Relaxed surfaces of AgC4N3 (Ima2)

Miller indices refer to the conventional cell with roughly a = 8.1 Å, b = 9.9 Å, c = 6.3 Å. A slab's termination, or an adsorbate's site, needn't be the most stable one. Unless it was free, the lattice is the bulk crystal's, which may come from another functional.

A (110) slab (4 Ag, 16 C and 12 N atoms), relaxed in r2SCAN+rVV10:
32
Lattice="6.3707 0 0 3.1853 6.3064 0 0 0 25.2905" pbc="T T F"
N 5.051 4.387 7.608
Ag 3.562 6.299 8.024
N 1.793 1.488 8.067
C 4.643 3.455 8.172
C 2.832 1.883 8.396
N 8.239 5.162 8.435
C 4.06 2.369 8.836
C 7.721 4.678 9.356
C 4.603 1.81 9.99
C 7.082 4.114 10.456
C 5.869 4.653 10.887
N 5.001 1.326 10.971
C 7.668 3.054 11.148
N 4.851 5.1 11.215
N 1.765 2.16 11.727
Ag 3.194 6.195 11.958
Ag 3.194 1.475 13.333
N 8.135 5.511 13.564
N 4.851 2.57 14.076
C 7.668 4.616 14.142
N 1.815 0.038 14.319
C 5.869 3.018 14.403
C 7.082 3.557 14.835
C 4.603 5.861 15.301
C 7.721 2.992 15.935
C 4.06 5.301 16.454
N 1.868 2.509 16.855
C 9.203 5.788 16.895
C 4.643 4.216 17.118
N 8.163 6.182 17.224
Ag 3.562 1.372 17.266
N 5.051 3.284 17.682

A (010) slab (10 Ag, 40 C and 30 N atoms), relaxed in r2SCAN+rVV10 with the first 32 atoms held:
80
Lattice="6.3707 0 0 0 7.8951 0 0 0 37.6815" pbc="T T F"
N 4.927 1.974 13.981
C 5.927 5.921 14.437
C 0.763 5.921 15.134
Ag 3.204 1.974 15.245
C 1.371 4.711 15.461
C 1.371 7.131 15.461
N 1.863 0.247 15.727
N 1.863 3.7 15.727
N 5.048 0.247 17.036
N 5.048 3.7 17.036
C 4.557 4.711 17.302
C 4.557 7.131 17.302
Ag 0.018 1.974 17.519
C 3.949 5.921 17.629
C 2.741 5.921 18.327
N 1.741 1.974 18.783
N 1.741 5.921 18.899
C 2.741 1.974 19.355
C 3.949 1.974 20.053
Ag 0.018 5.921 20.163
C 4.557 0.764 20.379
C 4.557 3.184 20.379
N 5.048 4.195 20.645
N 5.048 7.648 20.645
N 1.863 4.195 21.954
N 1.863 7.648 21.954
C 1.371 0.764 22.22
C 1.371 3.184 22.22
Ag 3.204 5.921 22.437
C 0.763 1.974 22.547
C 5.927 1.974 23.245
N 4.927 5.921 23.701
N 5.12 0.229 7.504
N 5.12 3.718 7.504
C 4.579 4.716 7.742
C 4.579 7.127 7.742
C 3.934 5.921 8.023
Ag 6.313 1.974 8.059
C 2.682 5.921 8.639
N 1.825 1.974 8.995
N 1.642 5.921 9.154
C 2.802 1.974 9.619
C 3.974 1.974 10.379
Ag 0.01 5.921 10.525
C 4.551 0.755 10.741
C 4.551 3.192 10.741
N 4.996 4.226 11.034
N 4.996 7.617 11.034
N 1.821 4.232 12.122
N 1.821 7.611 12.122
C 1.379 0.754 12.404
C 1.379 3.193 12.404
Ag 3.213 5.921 12.599
C 0.792 1.974 12.743
C 5.948 1.974 13.433
N 4.906 5.921 13.887
N 4.906 1.974 23.794
C 5.948 5.921 24.248
C 0.792 5.921 24.938
Ag 3.213 1.974 25.083
C 1.379 4.702 25.277
C 1.379 7.141 25.277
N 1.821 0.284 25.559
N 1.821 3.664 25.559
N 4.996 0.278 26.647
N 4.996 3.669 26.647
C 4.551 4.703 26.94
C 4.551 7.14 26.94
Ag 0.01 1.974 27.157
C 3.974 5.921 27.303
C 2.802 5.921 28.062
N 1.642 1.974 28.527
N 1.825 5.921 28.687
C 2.682 1.974 29.042
Ag 6.313 5.921 29.622
C 3.934 1.974 29.658
C 4.579 0.769 29.939
C 4.579 3.179 29.939
N 5.12 4.177 30.177
N 5.12 7.666 30.177
